Relaxed crystal structures

Tl2BaMo2O8 (R-3m), relaxed in r2SCAN:
{"group": "R-3m", "cell": {"a": 6.061, "c": 22.037}, "sites": [["Tl", "6c", 0, 0, 0.1944], ["Ba", "3a", 0, 0, 0], ["Mo", "6c", 0, 0, 0.4018], ["O", "6c", 0, 0, 0.322], ["O", "18h", 0.1602, 0.8398, 0.5727]]}

BaPb2V2O8 (R-3m), relaxed in r2SCAN:
{"group": "R-3m", "cell": {"a": 5.701, "c": 20.567}, "sites": [["Pb", "6c", 0, 0, 0.1993], ["Ba", "3a", 0, 0, 0], ["V", "6c", 0, 0, 0.4095], ["O", "6c", 0, 0, 0.3272], ["O", "18h", 0.1639, 0.8361, 0.5623]]}

BaIn2W2O8 (R-3m), relaxed in r2SCAN:
{"group": "R-3m", "cell": {"a": 5.826, "c": 26.867}, "sites": [["In", "6c", 0, 0, 0.1444], ["Ba", "3a", 0, 0, 0], ["W", "6c", 0, 0, 0.3964], ["O", "6c", 0, 0, 0.3309], ["O", "18h", 0.1686, 0.8314, 0.5836]]}

Tl2BaW2O8 (R-3m), relaxed in r2SCAN:
{"group": "R-3m", "cell": {"a": 6.104, "c": 22.02}, "sites": [["Tl", "6c", 0, 0, 0.1935], ["Ba", "3a", 0, 0, 0], ["W", "6c", 0, 0, 0.4015], ["O", "6c", 0, 0, 0.3211], ["O", "18h", 0.1602, 0.8398, 0.573]]}

BaSn2V2O8 (R-3m), relaxed in r2SCAN:
{"group": "R-3m", "cell": {"a": 5.618, "c": 27.03}, "sites": [["Sn", "6c", 0, 0, 0.1353], ["Ba", "3a", 0, 0, 0], ["V", "6c", 0, 0, 0.4003], ["O", "6c", 0, 0, 0.3395], ["O", "18h", 0.1689, 0.8311, 0.5799]]}

Tl2Ba2Si2O7 (R-3m), relaxed in r2SCAN:
{"group": "R-3m", "cell": {"a": 5.65, "c": 29.433}, "sites": [["O", "3a", 0, 0, 0], ["Si", "6c", 0, 0, 0.056], ["Tl", "6c", 0, 0, 0.2061], ["Ba", "6c", 0, 0, 0.3832], ["O", "18h", 0.8401, 0.1599, 0.0691]]}

BaPb2(AsO4)2 (R-3m), relaxed in r2SCAN:
{"group": "R-3m", "cell": {"a": 5.681, "c": 20.659}, "sites": [["Pb", "6c", 0, 0, 0.2061], ["Ba", "3a", 0, 0, 0], ["As", "6c", 0, 0, 0.4084], ["O", "6c", 0, 0, 0.3264], ["O", "18h", 0.1622, 0.8378, 0.564]]}

BaIn2Mo2O8 (R-3m), relaxed in r2SCAN:
{"group": "R-3m", "cell": {"a": 5.801, "c": 26.765}, "sites": [["In", "6c", 0, 0, 0.145], ["Ba", "3a", 0, 0, 0], ["Mo", "6c", 0, 0, 0.3966], ["O", "6c", 0, 0, 0.3313], ["O", "18h", 0.1682, 0.8318, 0.5832]]}

Tl2BaTe2O8 (R-3m), relaxed in PBE:
{"group": "R-3m", "cell": {"a": 6.281, "c": 22.457}, "sites": [["Tl", "6c", 0, 0, 0.1985], ["Ba", "3a", 0, 0, 0], ["Te", "6c", 0, 0, 0.3995], ["O", "6c", 0, 0, 0.3175], ["O", "18h", 0.1611, 0.8389, 0.5745]]}
